Relaxed surfaces of Ti2ReIn (Fm-3m)

Miller indices refer to the conventional cell with roughly a = 6.5 Å. A slab's termination, or an adsorbate's site, needn't be the most stable one. Unless it was free, the lattice is the bulk crystal's, which may come from another functional.

A (110) slab (4 In, 4 Re and 8 Ti atoms), relaxed in RPBE:
16
Lattice="4.6025 0 0 0 6.509 0 0 0 21.6038" pbc="T T F"
In 0 3.254 6.829
Ti 2.301 1.548 7.436
Ti 2.301 4.961 7.436
Re 0 0 7.546
Ti 0 1.656 9.486
Ti 0 4.853 9.486
Re 2.301 3.254 9.59
In 2.301 0 9.833
In 0 3.254 11.771
Re 0 0 12.014
Ti 2.301 1.599 12.118
Ti 2.301 4.91 12.118
Re 2.301 3.254 14.058
Ti 0 1.707 14.168
Ti 0 4.802 14.168
In 2.301 0 14.775

A (110) slab with H added as an adsorbate (1 H, 8 In, 8 Re and 16 Ti atoms), relaxed in RPBE with the first 16 atoms held:
33
Lattice="4.6025 6.509 0 -4.6025 6.509 0 0 0 21.6038" pbc="T T F"
In 0 3.254 5.579
In 0 9.763 5.579
Ti -2.301 4.961 6.186
Ti 2.301 4.961 6.186
Ti -2.301 8.057 6.186
Ti 2.301 8.057 6.186
Re 0 0 6.296
Re 0 6.509 6.296
Ti 0 1.656 8.236
Ti 0 4.853 8.236
Ti 0 8.165 8.236
Ti 0 11.362 8.236
Re -2.301 3.254 8.34
Re 2.301 3.254 8.34
In -2.301 6.509 8.583
In 2.301 6.509 8.583
In 0.012 3.254 10.534
In -0.009 9.763 10.536
Re 0.001 0.015 10.773
Ti -2.304 4.905 10.847
Ti 2.317 4.914 10.85
Re 0.001 6.494 10.773
Ti -2.286 8.104 10.85
Ti 2.298 8.113 10.847
Re -2.287 3.254 12.785
Re -2.205 9.763 12.785
Ti -0.003 8.238 12.938
Ti -0.003 11.289 12.938
Ti -0.067 1.726 12.951
Ti -0.067 4.783 12.951
In -2.327 6.539 13.452
In 2.276 6.479 13.452
H 0.948 3.254 13.913

A (110) slab with H added as an adsorbate (1 H, 8 In, 8 Re and 16 Ti atoms), relaxed in RPBE with the first 16 atoms held:
33
Lattice="4.6025 6.509 0 -4.6025 6.509 0 0 0 21.6038" pbc="T T F"
In 0 3.254 5.579
In 0 9.763 5.579
Ti -2.301 4.961 6.186
Ti 2.301 4.961 6.186
Ti -2.301 8.057 6.186
Ti 2.301 8.057 6.186
Re 0 0 6.296
Re 0 6.509 6.296
Ti 0 1.656 8.236
Ti 0 4.853 8.236
Ti 0 8.165 8.236
Ti 0 11.362 8.236
Re -2.301 3.254 8.34
Re 2.301 3.254 8.34
In -2.301 6.509 8.583
In 2.301 6.509 8.583
In 0 3.254 10.524
In 0 9.763 10.511
Re 0 6.52 10.744
Re 0 13.007 10.744
Ti -2.305 4.907 10.876
Ti 2.305 4.907 10.876
Ti -2.297 8.111 10.876
Ti 2.297 8.111 10.876
Re -2.283 9.763 12.826
Re 2.283 9.763 12.826
Ti 0 1.621 12.878
Ti 0 4.888 12.878
Ti 0 8.22 12.903
Ti 0 11.307 12.903
In -2.301 6.509 13.574
In 2.301 6.509 13.574
H 0 3.254 13.884
